Relaxed structures: La2AgP2O

In La2AgP2O, every P atom was replaced by N, As or Sb. Each began in the structure of La2AgP2O, and the atoms and the lattice relaxed within its symmetry.

La2AgP2O (C2/m), relaxed in PBEsol (VASP):
{"group": "C2/m", "cell": {"a": 14.942, "b": 4.307, "c": 10.105, "beta": 131.39}, "sites": [["Ag", "4i", 0.096, 0.5, 0.8786], ["La", "4i", 0.1321, 0, 0.31], ["La", "4i", 0.1705, 0, 0.7263], ["O", "4i", 0.221, 0.5, 0.3711], ["P", "4i", 0.046, 0.5, 0.4482], ["P", "4i", 0.1537, 0, 0.0323]]}

La2AgAs2O (C2/m), held on the lattice of La2AgP2O, relaxed in PBEsol (VASP):
{"group": "C2/m", "cell": {"a": 14.944, "b": 4.307, "c": 10.102, "beta": 131.38}, "sites": [["Ag", "4i", 0.094, 0.5, 0.8772], ["As", "4i", 0.0552, 0.5, 0.4513], ["As", "4i", 0.1543, 0, 0.0362], ["La", "4i", 0.1337, 0, 0.3121], ["La", "4i", 0.1706, 0, 0.728], ["O", "4i", 0.2205, 0.5, 0.3698]]}
